Relaxed structures: C2/m Gd3BiO3(100) on P63/m Si3N4(10-10)

2 cells of Gd3BiO3(100) on 4 of Si3N4(10-10), with [010] along [1-210]; the film is strained by −1.6% and −3.5% in the plane and +2.1% along its normal. The learned potential PET-MAD placed the film on the substrate, for up to three pairs of terminations. DFT then relaxed up to 6 Å on each side of the interface, with the rest of the substrate held and the rest of the film rigid, and the same atoms of each slab alone.

The interface (16 Bi, 48 Gd, 96 N, 48 O and 72 Si atoms), relaxed in r2SCAN+rVV10:
280
Lattice="0 7.5971 0 -11.6109 0 0 0 0 56" pbc="T T F"
N -9.431 3.792 7.229
N -6.529 3.792 7.229
N -3.626 3.792 7.229
N -0.723 3.792 7.229
N -9.435 6.566 7.347
N -6.533 6.566 7.347
N -3.63 6.566 7.347
N -0.727 6.566 7.347
Si -10.887 7.366 7.408
Si -7.984 7.366 7.408
Si -5.082 7.366 7.408
Si -2.179 7.366 7.408
N -10.886 1.39 7.53
N -7.983 1.39 7.53
N -5.08 1.39 7.53
N -2.178 1.39 7.53
Si -9.434 2.332 7.935
Si -6.531 2.332 7.935
Si -3.629 2.332 7.935
Si -0.726 2.332 7.935
Si -9.433 5.009 8.302
Si -6.53 5.009 8.302
Si -3.628 5.009 8.302
Si -0.725 5.009 8.302
N -10.885 5.274 9.258
N -7.982 5.274 9.258
N -5.079 5.274 9.258
N -2.177 5.274 9.258
N -9.434 2.349 9.691
N -6.531 2.349 9.691
N -3.628 2.349 9.691
N -0.725 2.349 9.691
Si -10.885 2.409 10.634
Si -7.982 2.409 10.634
Si -5.079 2.409 10.634
Si -2.177 2.409 10.634
Si -10.887 5.399 10.994
Si -7.984 5.399 10.994
Si -5.081 5.399 10.994
Si -2.179 5.399 10.994
N -9.436 6.233 11.436
N -6.533 6.233 11.436
N -3.63 6.233 11.436
N -0.728 6.233 11.436
N -10.886 1.015 11.653
N -7.983 1.015 11.653
N -5.08 1.015 11.653
N -2.177 1.015 11.653
N -10.886 3.803 11.658
N -7.983 3.803 11.658
N -5.08 3.803 11.658
N -2.177 3.803 11.658
Si -9.434 0.215 12.145
Si -6.531 0.215 12.145
Si -3.628 0.215 12.145
Si -0.726 0.215 12.145
Si -10.885 3.583 13.381
Si -7.982 3.583 13.381
Si -5.08 3.583 13.381
Si -2.177 3.583 13.381
N -9.434 0 13.86
N -6.531 0 13.86
N -3.628 0 13.86
N -0.726 0 13.86
N -9.434 2.776 13.88
N -6.531 2.776 13.88
N -3.628 2.776 13.88
N -0.726 2.776 13.88
N -10.885 5.169 14.081
N -7.982 5.169 14.081
N -5.08 5.169 14.081
N -2.177 5.169 14.081
Si -9.434 6.005 14.53
Si -6.531 6.005 14.53
Si -3.628 6.005 14.53
Si -0.726 6.005 14.53
Si -9.434 1.377 14.903
Si -6.531 1.377 14.903
Si -3.628 1.377 14.903
Si -0.726 1.377 14.903
N -10.885 1.406 15.852
N -7.982 1.406 15.852
N -5.08 1.406 15.852
N -2.177 1.406 15.852
N -9.434 6.191 16.254
N -6.531 6.191 16.254
N -3.628 6.191 16.254
N -0.726 6.191 16.254
Si -10.885 6.22 17.202
Si -7.982 6.22 17.202
Si -5.08 6.22 17.202
Si -2.177 6.22 17.202
Si -10.885 1.592 17.575
Si -7.982 1.592 17.575
Si -5.08 1.592 17.575
Si -2.177 1.592 17.575
N -9.434 2.428 18.024
N -6.531 2.428 18.024
N -3.628 2.428 18.024
N -0.726 2.428 18.024
N -10.885 0 18.246
N -7.982 0 18.246
N -5.08 0 18.246
N -2.177 0 18.246
N -10.885 4.821 18.225
N -7.982 4.821 18.225
N -5.08 4.821 18.225
N -2.177 4.821 18.225
Si -9.434 4.014 18.724
Si -6.531 4.014 18.724
Si -3.628 4.014 18.724
Si -0.726 4.014 18.724
Si -10.885 7.382 19.96
Si -7.982 7.382 19.96
Si -5.08 7.382 19.96
Si -2.177 7.382 19.96
N -9.439 3.803 20.426
N -6.542 3.799 20.425
N -3.625 3.786 20.433
N -9.436 6.574 20.445
N -6.537 6.572 20.437
N -3.623 6.569 20.428
N -0.723 6.571 20.443
N -0.716 3.757 20.476
N -2.188 1.349 20.706
N -10.885 1.354 20.702
N -7.979 1.369 20.677
N -5.07 1.362 20.709
Si -9.423 2.22 21.111
Si -6.524 2.22 21.135
Si -0.738 2.154 21.147
Si -3.629 2.219 21.173
Si -9.43 5.179 21.473
Si -6.539 5.177 21.469
Si -3.634 5.178 21.454
Si -0.716 5.177 21.462
N -10.883 5.229 22.412
N -7.99 5.233 22.427
N -5.086 5.247 22.375
N -2.166 5.193 22.377
N -9.429 2.502 22.808
N -6.518 2.523 22.825
N -3.602 2.503 22.889
N -0.758 2.075 22.991
Si -7.957 2.539 23.786
Si -10.821 2.583 23.799
Si -5.094 2.558 23.84
Si -2.265 2.644 23.982
Si -5.076 5.376 24.104
Si -2.188 5.421 24.094
Si -10.877 5.389 24.157
Si -8.005 5.351 24.165
Si -0.723 0.501 24.273
N -3.619 6.313 24.39
N -0.724 6.396 24.432
N -7.968 1.008 24.553
N -9.444 6.25 24.629
N -5.076 1.024 24.652
N -6.545 6.175 24.662
N -10.832 1.12 24.814
N -10.933 3.859 24.831
N -2.185 1.116 24.946
N -8.046 3.814 24.94
N -5.133 3.886 24.862
N -2.082 3.984 24.942
Si -3.691 0.205 25.218
Si -9.36 0.261 25.18
Si -6.525 0.257 25.277
O -9.237 0.504 26.812
Gd -9.779 2.924 26.809
Gd -6.546 4.482 26.766
O -10.504 4.844 27.214
Gd -1.092 4.642 27.324
Gd -1.473 0.921 27.585
Bi -4.076 6.632 27.613
Bi -4.194 2.696 27.769
Gd -6.968 0.832 27.946
O -7.761 2.953 27.945
O -0.249 2.65 27.965
Gd -9.767 6.464 28.242
O -0.444 6.72 28.236
O -7.493 6.239 28.31
O -1.638 4.641 29.622
O -1.737 0.94 29.794
O -6.147 0.853 30.306
Gd -3.82 4.623 30.26
Gd -3.899 0.919 30.387
Gd -0.808 2.8 30.499
Gd -7.17 2.867 30.525
Gd -0.943 6.582 30.517
Gd -7.131 6.451 30.598
Bi -9.732 0.899 30.693
Bi -9.785 4.651 30.826
O -5.947 4.642 30.863
O -3.256 6.561 31.344
O -3.252 2.807 31.392
O -7.105 2.782 32.823
O -7.105 6.58 32.823
Bi -0.757 0.874 33.492
Gd -9.575 2.732 33.522
Bi -0.757 4.673 33.492
Gd -9.575 6.531 33.522
Gd -3.3 2.782 33.607
Gd -3.3 6.58 33.607
Gd -6.654 0.902 33.922
Gd -6.654 4.701 33.922
O -4.39 0.881 34.034
O -4.39 4.68 34.034
O -8.788 0.85 34.358
O -8.788 4.648 34.358
O -10.176 2.786 35.747
O -10.176 6.584 35.747
O -2.967 2.755 36.064
O -2.967 6.553 36.064
Gd -0.701 2.732 36.173
Gd -0.701 6.53 36.173
Gd -4.055 0.857 36.492
Gd -4.055 4.655 36.492
Gd -9.393 0.903 36.581
Bi -6.6 2.748 36.608
Gd -9.393 4.701 36.581
Bi -6.6 6.546 36.608
O -0.253 0.851 37.278
O -0.253 4.65 37.278
O -3.996 0.883 38.738
O -3.996 4.681 38.738
Gd -6.467 0.833 39.437
Bi -9.259 2.773 39.407
Gd -6.467 4.632 39.437
Bi -9.259 6.572 39.407
Gd -0.191 0.883 39.522
Gd -0.191 4.681 39.522
Gd -3.545 2.802 39.836
Gd -3.545 6.6 39.836
O -1.282 2.781 39.949
O -1.282 6.579 39.949
O -5.679 2.749 40.273
O -5.679 6.547 40.273
O -7.067 0.886 41.661
O -7.067 4.685 41.661
O -11.469 0.855 41.978
O -11.469 4.654 41.978
Gd -9.203 0.832 42.087
Gd -9.203 4.631 42.087
Gd -0.947 2.756 42.406
Gd -0.947 6.555 42.406
Bi -3.491 0.849 42.522
Gd -6.284 2.802 42.496
Bi -3.491 4.647 42.522
Gd -6.284 6.601 42.496
O -8.755 2.75 43.192
O -8.755 6.549 43.192
O -0.863 2.755 44.65
O -0.863 6.554 44.65
Bi -6.159 0.855 45.276
Gd -3.382 2.757 45.264
Bi -6.159 4.654 45.276
Gd -3.382 6.555 45.264
Gd -8.647 2.753 45.404
Gd -8.647 6.551 45.404
Gd -0.456 0.86 45.778
Gd -0.456 4.658 45.778
O -9.773 0.854 45.939
O -9.773 4.653 45.939
O -2.596 0.856 46.08
O -2.596 4.654 46.08
O -3.955 2.754 47.454
O -3.955 6.552 47.454
O -8.382 2.752 47.852
O -8.382 6.551 47.852
Gd -6.081 2.756 48.044
Gd -6.081 6.555 48.044
Gd -9.525 0.856 48.166
Gd -3.242 0.855 48.211
Gd -9.525 4.654 48.166
Gd -3.242 4.654 48.211
Bi -0.445 2.74 48.686
Bi -0.445 6.538 48.686
O -5.415 0.856 48.897
O -5.415 4.654 48.897

The strained slab of C2/m Gd3BiO3(100) alone (16 Bi, 48 Gd and 48 O atoms), relaxed in r2SCAN+rVV10:
112
Lattice="0 7.5971 0 -11.6109 0 0 0 0 35.84" pbc="T T F"
O -8.87 0.903 6.909
O -10.347 4.701 6.898
Bi -3.802 2.786 7.335
Bi -3.802 6.617 7.335
Gd -6.646 0.903 7.588
Gd -0.953 4.701 7.57
Gd -1.385 0.902 7.667
Gd -6.138 4.702 7.742
Gd -9.62 2.806 7.808
Gd -9.62 6.596 7.808
O -0.207 2.68 8.241
O -7.387 2.941 8.175
O -7.387 6.463 8.175
O -0.207 6.722 8.241
O -1.511 4.701 9.719
O -1.632 0.903 9.815
O -6.095 0.904 9.89
O -5.966 4.703 10.024
Gd -3.834 0.904 10.126
Gd -3.688 4.702 10.147
Gd -7.156 2.819 10.485
Gd -7.156 6.588 10.485
Bi -9.658 0.898 10.596
Gd -0.717 2.784 10.593
Bi -9.672 4.697 10.592
Gd -0.718 6.618 10.593
O -3.339 2.792 11.285
O -3.338 6.613 11.285
O -7.04 2.807 12.736
O -7.04 6.606 12.736
Bi -0.693 0.899 13.405
Gd -9.511 2.758 13.435
Bi -0.693 4.698 13.405
Gd -9.511 6.556 13.435
Gd -3.236 2.807 13.52
Gd -3.236 6.606 13.52
Gd -6.59 0.928 13.835
Gd -6.59 4.726 13.835
O -4.326 0.907 13.947
O -4.326 4.705 13.947
O -8.724 0.875 14.272
O -8.724 4.674 14.272
O -10.112 2.811 15.66
O -10.112 6.61 15.66
O -2.903 2.78 15.977
O -2.903 6.579 15.977
Gd -0.636 2.757 16.086
Gd -0.636 6.556 16.086
Gd -3.991 0.882 16.405
Gd -3.991 4.681 16.405
Gd -9.329 0.928 16.494
Bi -6.536 2.773 16.52
Gd -9.329 4.727 16.494
Bi -6.536 6.572 16.52
O -0.189 0.876 17.191
O -0.189 4.675 17.191
O -3.932 0.908 18.651
O -3.932 4.707 18.651
Gd -6.402 0.859 19.35
Bi -9.195 2.799 19.32
Gd -6.402 4.657 19.35
Bi -9.195 6.597 19.32
Gd -0.127 0.908 19.435
Gd -0.127 4.707 19.435
Gd -3.481 2.827 19.749
Gd -3.481 6.626 19.749
O -1.217 2.806 19.862
O -1.217 6.605 19.862
O -5.615 2.774 20.186
O -5.615 6.573 20.186
O -7.003 0.912 21.574
O -7.003 4.71 21.574
O -11.405 0.881 21.891
O -11.405 4.679 21.891
Gd -9.139 0.858 22
Gd -9.139 4.657 22
Gd -0.882 2.782 22.319
Gd -0.882 6.58 22.319
Bi -3.427 0.874 22.435
Gd -6.22 2.828 22.409
Bi -3.427 4.673 22.435
Gd -6.22 6.626 22.409
O -8.691 2.776 23.105
O -8.691 6.574 23.105
O -0.799 2.781 24.563
O -0.799 6.579 24.563
Bi -6.095 0.881 25.189
Gd -3.318 2.782 25.177
Bi -6.095 4.679 25.189
Gd -3.318 6.581 25.177
Gd -8.582 2.778 25.317
Gd -8.582 6.577 25.317
Gd -0.392 0.885 25.691
Gd -0.392 4.684 25.691
O -9.709 0.88 25.852
O -9.709 4.678 25.852
O -2.531 0.881 25.993
O -2.531 4.679 25.993
O -3.891 2.779 27.367
O -3.891 6.578 27.367
O -8.318 2.778 27.765
O -8.318 6.576 27.765
Gd -6.017 2.782 27.957
Gd -6.017 6.58 27.957
Gd -9.461 0.881 28.079
Gd -3.178 0.88 28.124
Gd -9.461 4.68 28.079
Gd -3.178 4.679 28.124
Bi -0.381 2.765 28.599
Bi -0.381 6.564 28.599
O -5.351 0.881 28.81
O -5.351 4.68 28.81
